Relaxed structures from a DFT study of one Cu atom on free-standing monolayer 1H-MoTe2 with two Te vacancies, one in each face and as close as they can be

They can include metastable forms and reference structures, such as a clean host or a free molecule. Learned potentials proposed many of the starting structures, and made any amorphous part.

A slab (CuMo21Te40, net moment 1 μB), relaxed in r2SCAN+rVV10:
62
Lattice="15.928 3.0653 0 -10.6187 12.2614 0 0 0 18" pbc="T T F"
Te 1.726 2.986 7.131
Te 5.313 3.062 7.135
Te 8.907 3.07 7.149
Te -0.002 6.115 7.133
Te 3.534 6.109 7.138
Te 7.094 6.133 7.137
Te 10.653 6.121 7.141
Te -5.348 9.206 7.134
Te -1.785 9.198 7.142
Te 1.775 9.209 7.141
Te 5.3 9.205 7.131
Te 8.82 9.229 7.148
Te -3.586 12.272 7.147
Te 0 12.273 7.135
Te 3.571 12.338 7.127
Te -1.675 2.91 7.159
Te 12.581 3.069 7.166
Te -3.53 6.09 7.152
Te -7.253 12.291 7.169
Te 6.952 12.394 7.173
Mo 1.448 0.969 8.924
Mo 5.24 1.039 8.931
Mo 14.54 3.879 8.945
Mo 0.014 4.063 8.934
Mo 3.528 4.052 8.927
Mo 7.1 4.086 8.93
Mo 10.709 4.09 8.936
Mo -1.764 7.141 8.931
Mo 1.766 7.147 8.928
Mo 12.435 7.083 8.936
Mo -5.314 7.158 8.93
Mo 5.308 7.15 8.928
Mo 8.863 7.16 8.932
Mo -7.126 10.237 8.93
Mo -3.573 10.219 8.93
Mo -0.003 10.229 8.93
Mo 3.555 10.249 8.928
Mo 7.024 10.264 8.931
Mo -1.776 13.279 8.932
Mo 1.791 13.282 8.935
Mo 5.179 13.585 8.925
Te -1.68 2.922 10.707
Te 1.731 2.986 10.716
Te 5.313 3.066 10.722
Te 8.9 3.07 10.714
Te 12.567 3.065 10.701
Te -3.531 6.096 10.713
Te 0 6.12 10.728
Te 3.534 6.109 10.716
Te 7.091 6.133 10.722
Te 10.647 6.124 10.728
Te -5.347 9.206 10.725
Te -1.785 9.198 10.717
Te 1.776 9.209 10.716
Te 5.298 9.201 10.725
Te 8.821 9.23 10.713
Te -7.257 12.292 10.683
Te -3.586 12.27 10.715
Te -0.002 12.269 10.728
Te 3.576 12.332 10.721
Te 6.951 12.397 10.68
Cu -10.531 12.208 10.873

A slab (CuMo21Te40, net moment 1 μB), relaxed in r2SCAN+rVV10:
62
Lattice="15.928 3.0653 0 -10.6187 12.2614 0 0 0 18" pbc="T T F"
Te 5.331 3.038 7.131
Te 8.898 3.057 7.138
Te 12.508 3.054 7.132
Te -3.499 6.071 7.146
Te 0.037 6.078 7.134
Te 3.55 6.073 7.148
Te 7.096 6.127 7.136
Te 10.646 6.121 7.135
Te -5.292 9.176 7.135
Te -1.737 9.168 7.141
Te 5.327 9.215 7.14
Te 8.842 9.228 7.148
Te -7.135 12.236 7.126
Te -3.526 12.245 7.14
Te 0.042 12.254 7.134
Te -1.683 2.888 7.169
Te 1.743 2.872 7.174
Te 1.827 9.211 7.151
Te 3.655 12.408 7.159
Te 7.009 12.409 7.163
Mo 1.6 0.738 8.926
Mo 14.393 3.824 8.925
Mo 0.031 4.024 8.93
Mo 3.552 4 8.931
Mo 7.108 4.073 8.928
Mo 10.683 4.081 8.927
Mo -5.275 7.134 8.931
Mo -1.728 7.109 8.929
Mo 1.794 7.132 8.93
Mo 5.321 7.145 8.932
Mo 12.433 7.071 8.931
Mo 8.864 7.156 8.929
Mo -7.062 10.222 8.934
Mo -3.521 10.196 8.929
Mo 0.034 10.215 8.93
Mo 3.604 10.279 8.936
Mo 7.059 10.279 8.935
Mo -5.317 13.266 8.927
Mo -1.737 13.269 8.928
Mo 1.812 13.296 8.934
Mo 5.332 13.701 8.943
Te -1.683 2.885 10.683
Te 1.74 2.87 10.68
Te 5.337 3.038 10.725
Te 8.898 3.057 10.716
Te 12.504 3.059 10.717
Te -3.497 6.072 10.715
Te 0.037 6.08 10.725
Te 3.55 6.074 10.713
Te 7.097 6.125 10.722
Te 10.642 6.119 10.722
Te -5.288 9.176 10.727
Te -1.737 9.168 10.716
Te 1.822 9.208 10.713
Te 5.328 9.208 10.727
Te 8.846 9.223 10.713
Te -7.131 12.242 10.722
Te -3.527 12.246 10.716
Te 0.037 12.253 10.727
Te 3.648 12.398 10.705
Te 7.019 12.399 10.701
Cu 0.028 0.079 10.874

A slab (CuMo21Te40, net moment 1 μB), relaxed in r2SCAN+rVV10:
62
Lattice="15.928 3.0653 0 -10.6187 12.2614 0 0 0 18" pbc="T T F"
Te -1.777 3.267 7.084
Te 7.265 11.974 7.068
Te 5.125 2.908 7.244
Te 1.544 3.001 7.182
Te 8.846 3.03 7.248
Te 7.042 6.012 7.22
Te 10.652 6.074 7.214
Te -3.508 6.181 7.183
Te 0.017 6.25 7.203
Te 5.312 9.136 7.197
Te 8.919 9.081 7.237
Te -5.225 9.165 7.151
Te -1.716 9.286 7.239
Te 1.853 9.318 7.228
Te 0.073 12.35 7.242
Te 12.629 3.158 7.324
Te 3.489 6.061 7.252
Te -3.687 12.274 7.263
Te -7.781 12.082 7.395
Te 3.933 12.535 7.445
Mo 3.369 3.963 9.02
Mo 6.97 3.966 9.014
Mo 10.662 4.075 9.025
Mo -3.547 4.164 9.003
Mo -0.067 4.213 9.019
Mo 14.35 4.585 9.025
Mo 8.855 7.026 9.006
Mo 5.307 7.094 9.007
Mo -5.236 7.163 9
Mo -1.76 7.21 9.007
Mo 1.774 7.238 9.014
Mo -7.019 9.91 9.011
Mo 7.105 10.102 9.004
Mo -3.559 10.22 9.012
Mo 0.075 10.311 9.028
Mo 3.676 10.251 9.026
Mo -5.638 13.13 9.016
Mo -1.8 13.262 9.027
Mo 6.202 13.43 9.007
Mo 0.93 1.213 9.066
Mo 1.827 13.316 9.082
Cu 4.262 14.645 9.842
Te -7.698 12.075 10.67
Te 5.13 2.908 10.785
Te 8.83 3.037 10.796
Te 12.582 3.211 10.824
Te 7.044 6.017 10.795
Te 3.495 6.068 10.773
Te 10.647 6.101 10.807
Te -3.515 6.182 10.821
Te 0.012 6.259 10.821
Te 5.334 9.116 10.822
Te 8.92 9.089 10.768
Te -1.729 9.273 10.793
Te 1.847 9.292 10.815
Te -3.698 12.266 10.772
Te 3.826 12.361 10.822
Te 1.552 3.034 10.89
Te -1.793 3.292 10.928
Te -5.225 9.152 10.862
Te 7.258 11.989 10.932
Te 0.022 12.325 10.856
